Relaxed structures: R-3m RbLuSe2(10-14) on R-3m RbHoSe2(10-14)

1 cell of RbLuSe2(10-14) on 1 of RbHoSe2(10-14), with [1-210] along [1-210]; the film is strained by +1.6% and +0.5% in the plane and +0.0% along its normal. The learned potential PET-MAD placed the film on the substrate, for up to three pairs of terminations. DFT then relaxed up to 6 Å on each side of the interface, with the rest of the substrate held and the rest of the film rigid, and the same atoms of each slab alone.

The interface (6 Ho, 6 Lu, 12 Rb and 24 Se atoms), relaxed in r2SCAN+rVV10:
48
Lattice="4.1762 0 0 0 9.2543 0 0 0 48" pbc="T T F"
Se 0.002 2.468 6.847
Rb 2.094 8.978 6.836
Ho 2.086 4.283 7.334
Se 0 6.285 7.296
Se 2.087 4.351 10.094
Rb 0.001 1.654 10.163
Ho 4.174 6.362 10.18
Se 2.087 8.289 10.388
Se 0 6.275 13.09
Rb 2.088 3.6 13.31
Ho 2.088 8.228 13.31
Se 0 0.926 13.531
Se 2.088 8.159 16.177
Ho 0 0.858 16.397
Rb 0 5.485 16.397
Se 2.088 2.811 16.618
Se 0 0.787 19.268
Ho 2.088 2.739 19.491
Rb 2.09 7.366 19.499
Se 0 4.687 19.716
Se 2.087 2.671 22.363
Ho 0 4.627 22.587
Rb 4.174 9.246 22.579
Se 2.088 6.576 22.817
Se 0.002 4.593 25.441
Lu 2.089 6.506 25.646
Rb 2.092 1.866 25.651
Se 0.001 8.418 25.867
Se 2.088 6.433 28.452
Rb 0.001 3.716 28.701
Lu 0 8.335 28.688
Se 2.087 0.994 28.926
Se 0 8.216 31.493
Lu 2.086 0.914 31.727
Rb 2.086 5.542 31.731
Se 4.171 2.865 31.965
Se 2.088 0.806 34.544
Lu 4.174 2.759 34.778
Rb 4.174 7.386 34.781
Se 2.083 4.71 35.015
Se 4.175 2.664 37.628
Lu 2.084 4.56 37.846
Rb 2.087 0.006 37.87
Se 4.171 6.52 37.938
Lu 4.17 6.597 40.621
Se 2.087 4.619 40.665
Rb 0.001 1.897 41.135
Se 2.08 8.352 41.127

The strained slab of R-3m RbLuSe2(10-14) alone (6 Lu, 6 Rb and 12 Se atoms), relaxed in r2SCAN+rVV10:
24
Lattice="4.1762 0 0 0 9.2543 0 0 0 28.8" pbc="T T F"
Rb 2.085 1.795 6.518
Se 4.174 4.618 6.548
Se 4.174 8.315 6.999
Lu 2.086 6.371 7.053
Se 2.087 6.433 9.723
Rb 0.002 3.682 9.801
Lu 4.175 8.38 9.821
Se 2.087 1.008 10.027
Se 4.176 8.236 12.634
Lu 2.085 0.935 12.868
Rb 2.085 5.562 12.872
Se 4.171 2.885 13.106
Se 2.087 0.827 15.685
Lu 4.173 2.78 15.918
Rb 4.173 7.407 15.922
Se 2.083 4.73 16.156
Se 4.174 2.684 18.769
Rb 2.086 0.026 19.011
Lu 2.083 4.58 18.987
Se 4.171 6.54 19.079
Se 2.086 4.639 21.806
Lu 4.169 6.617 21.762
Rb 0 1.917 22.276
Se 2.08 8.372 22.268
